Relaxed point defects in Ca5Al2Si2N8 (Pbcn)

Each is one defect in a periodic cell, named by the atoms that it adds and removes. Nearby atoms may have rearranged, and its site needn't be the most stable one. Unless it was free, the lattice is the bulk crystal's, which may come from another functional.

Al in place of one Si atom (Al33Ca80N128Si31, charge -1), relaxed in r2SCAN:
272
Lattice="9.2255 -12.2812 0 9.2255 12.2812 0 0 0 15.4479" pbc="T T T"
N 10.525 -9.302 0.068
N 12.542 -6.224 0.08
N 10.524 -3.159 0.081
N 3.316 -0.087 0.079
N 12.537 -0.088 0.084
N 10.523 2.983 0.081
N 12.534 6.054 0.08
N 10.523 9.125 0.078
Si 9.165 -9.786 1.079
Ca 10.524 -6.918 1.149
Si 9.166 -3.646 1.094
Si 4.672 -0.574 1.093
Si 13.896 -0.572 1.095
Si 9.165 2.494 1.093
Si 4.673 5.569 1.092
Si 13.892 5.566 1.092
Si 9.165 8.638 1.089
Ca 3.309 -3.843 1.162
Ca 12.538 -3.843 1.159
Ca 1.301 -0.77 1.156
Ca 10.526 -0.779 1.162
Ca 3.305 2.297 1.158
Ca 12.536 2.295 1.164
Ca 10.524 5.365 1.162
N 8.796 -11.414 1.392
N 8.793 -5.274 1.395
N 5.043 -2.205 1.392
N 14.267 -2.202 1.396
N 8.797 0.864 1.394
N 5.043 3.939 1.395
N 14.264 3.937 1.393
N 8.797 7.008 1.394
Ca 7.398 -7.186 1.589
Ca 6.436 -4.114 1.599
Ca 7.399 -1.044 1.604
Ca 16.629 -1.038 1.607
Ca 6.435 2.027 1.604
Ca 15.671 2.029 1.607
Ca 7.4 5.098 1.604
Ca 6.44 8.171 1.602
N 9.05 -8.747 2.456
N 4.775 -5.691 2.491
N 14.022 -5.691 2.492
N 9.054 -2.626 2.496
N 4.79 0.443 2.496
N 14.012 0.446 2.499
N 9.052 3.511 2.497
N 9.05 9.655 2.491
Al 10.554 -8.651 3.649
N 11.325 -6.98 3.556
N 11.773 -3.908 3.596
N 2.096 -0.86 3.57
N 11.296 -0.842 3.598
N 2.533 2.229 3.576
N 11.766 2.226 3.601
N 11.292 5.298 3.597
N 11.763 8.363 3.595
Al 12.51 -5.593 3.657
Al 10.564 -2.531 3.664
Al 3.274 0.547 3.661
Al 12.502 0.542 3.667
Al 10.563 3.611 3.664
Al 12.495 6.681 3.662
Al 10.564 9.749 3.653
Ca 9.254 -11.441 3.885
Ca 9.226 -5.332 3.87
Ca 4.611 -2.216 3.86
Ca 13.844 -2.216 3.867
Ca 9.226 0.85 3.864
Ca 4.587 3.917 3.868
Ca 13.863 3.923 3.869
Ca 9.226 6.999 3.869
Al 7.905 -8.654 4.048
N 7.126 -6.984 4.102
Al 5.941 -5.593 4.055
N 6.68 -3.91 4.123
Al 7.888 -2.53 4.061
N 16.367 -0.85 4.122
N 7.156 -0.842 4.129
Al 5.95 0.543 4.064
Al 15.182 0.55 4.068
N 6.685 2.227 4.129
N 15.919 2.236 4.127
Al 7.886 3.613 4.063
N 7.16 5.301 4.128
Al 5.954 6.682 4.061
N 6.687 8.367 4.127
Al 7.887 9.752 4.061
N 9.41 -8.69 5.168
N 4.434 -5.699 5.228
N 13.671 -5.698 5.227
N 9.398 -2.633 5.229
N 4.437 0.438 5.229
N 13.667 0.439 5.231
N 9.397 3.508 5.229
N 9.399 9.625 5.217
Ca 11.033 -7.217 6.141
Ca 12.014 -4.124 6.122
Ca 1.842 -1.081 6.106
Ca 11.051 -1.05 6.127
Ca 2.733 2.016 6.139
Ca 12.021 2.025 6.13
Ca 11.05 5.092 6.125
Ca 12.015 8.163 6.125
N 9.701 -11.54 6.292
N 9.652 -5.28 6.333
N 4.201 -2.212 6.331
N 13.412 -2.207 6.333
N 9.655 0.864 6.332
N 4.178 3.936 6.331
N 13.407 3.941 6.335
N 9.653 6.995 6.337
Al 9.226 -9.815 6.609
Ca 7.923 -6.948 6.575
Ca 5.922 -3.853 6.563
Ca 15.141 -3.847 6.565
Si 9.283 -3.651 6.634
Ca 7.926 -0.781 6.566
Ca 17.167 -0.779 6.563
Si 4.558 -0.578 6.635
Si 13.781 -0.576 6.637
Ca 5.895 2.294 6.565
Ca 15.147 2.307 6.593
Si 9.282 2.493 6.635
Ca 7.919 5.359 6.567
Si 4.55 5.565 6.633
Si 13.778 5.57 6.637
Si 9.284 8.626 6.633
N 5.906 -6.217 7.646
N 7.928 -3.159 7.647
N 5.919 -0.087 7.644
N 7.922 2.981 7.645
N 5.911 6.051 7.647
N 7.929 9.114 7.646
N 7.842 -9.257 7.732
N 15.131 -0.083 7.653
N 12.542 -6.044 7.802
N 10.525 -2.988 7.804
N 3.324 0.075 7.809
N 12.534 0.08 7.804
N 10.523 3.156 7.804
N 12.535 6.233 7.806
N 10.521 9.293 7.806
N 10.549 -9.104 7.872
Si 9.156 -8.638 8.815
Si 4.669 -5.559 8.817
Si 13.897 -5.563 8.815
Si 9.168 -2.498 8.815
Si 4.675 0.571 8.816
Si 13.886 0.574 8.821
Ca 1.288 0.783 8.831
Si 9.163 3.642 8.815
Si 9.163 9.787 8.818
Ca 10.521 -5.383 8.883
Ca 3.307 -2.289 8.882
Ca 12.537 -2.297 8.882
Ca 10.528 0.775 8.884
Ca 3.307 3.847 8.895
Ca 12.53 3.852 8.888
Ca 10.522 6.916 8.884
N 8.789 -6.995 9.141
N 5.036 -3.929 9.122
N 14.271 -3.934 9.119
N 8.8 -0.868 9.12
N 5.049 2.199 9.122
N 14.232 2.204 9.132
N 8.792 5.271 9.12
N 8.78 11.411 9.129
Ca 6.429 -8.161 9.34
Ca 7.404 -5.101 9.327
Ca 6.437 -2.027 9.323
Ca 15.665 -2.014 9.32
Ca 7.401 1.044 9.321
Ca 16.623 1.07 9.319
Ca 6.43 4.114 9.323
Ca 7.399 7.187 9.325
N 9.041 -9.643 10.243
N 9.052 -3.511 10.223
N 4.79 -0.445 10.222
N 14.003 -0.447 10.224
N 9.052 2.627 10.221
N 4.786 5.706 10.224
N 14.002 5.712 10.228
N 9.053 8.765 10.22
N 11.772 -8.374 11.343
N 11.302 -5.299 11.326
N 2.542 -2.23 11.323
N 11.763 -2.23 11.324
N 2.077 0.842 11.324
N 11.292 0.839 11.327
N 11.76 3.914 11.326
N 11.291 6.982 11.325
Al 10.56 -9.757 11.378
Al 12.502 -6.687 11.393
Al 10.563 -3.617 11.388
Al 3.275 -0.543 11.385
Al 12.496 -0.546 11.39
Al 10.561 2.526 11.39
Al 12.495 5.6 11.392
Al 10.561 8.669 11.387
Ca 9.222 -7.006 11.573
Ca 4.612 -3.922 11.586
Ca 13.839 -3.922 11.585
Ca 9.225 -0.857 11.587
Ca 4.606 2.218 11.585
Ca 13.837 2.216 11.588
Ca 9.224 5.29 11.586
Ca 9.226 11.451 11.572
Al 7.883 -9.753 11.79
Al 5.945 -6.683 11.793
Al 7.886 -3.615 11.787
Al 5.952 -0.544 11.786
Al 15.172 -0.544 11.787
Al 7.885 2.526 11.786
Al 5.951 5.599 11.787
Al 7.887 8.67 11.784
N 6.674 -8.369 11.871
N 7.146 -5.296 11.86
N 6.687 -2.227 11.855
N 15.906 -2.229 11.855
N 7.157 0.84 11.854
N 16.366 0.846 11.862
N 6.687 3.915 11.853
N 7.156 6.983 11.855
N 9.397 -9.659 12.954
N 9.397 -3.515 12.955
N 4.442 -0.442 12.953
N 13.66 -0.444 12.956
N 9.396 2.628 12.955
N 4.444 5.7 12.956
N 13.658 5.7 12.957
N 9.397 8.769 12.952
Ca 11.049 -5.099 13.848
Ca 2.789 -2.024 13.849
Ca 1.824 1.046 13.847
Ca 12.015 -8.168 13.851
Ca 12.012 -2.028 13.851
Ca 11.047 1.043 13.853
Ca 12.011 4.116 13.851
Ca 11.046 7.186 13.85
N 9.652 -7.007 14.049
N 9.656 11.415 14.047
N 4.18 -3.935 14.056
N 13.41 -3.934 14.054
N 9.652 -0.868 14.055
N 4.188 2.204 14.054
N 13.401 2.202 14.057
N 9.651 5.275 14.056
Si 9.283 -8.638 14.35
Ca 7.921 -5.366 14.289
Ca 5.913 -2.296 14.291
Ca 15.138 -2.292 14.292
Ca 7.923 0.775 14.291
Ca 17.149 0.774 14.293
Ca 5.914 3.849 14.292
Ca 15.134 3.842 14.291
Ca 7.923 6.92 14.291
Si 4.549 -5.564 14.359
Si 13.781 -5.563 14.359
Si 9.283 -2.497 14.359
Si 4.555 0.575 14.358
Si 13.776 0.574 14.36
Si 9.282 3.645 14.359
Si 9.283 9.788 14.354
N 7.922 -9.131 15.352
N 5.907 -6.051 15.369
N 7.926 -2.982 15.371
N 5.913 0.087 15.369
N 15.134 0.089 15.372
N 7.925 3.157 15.371
N 5.914 6.23 15.369
N 7.925 9.301 15.366
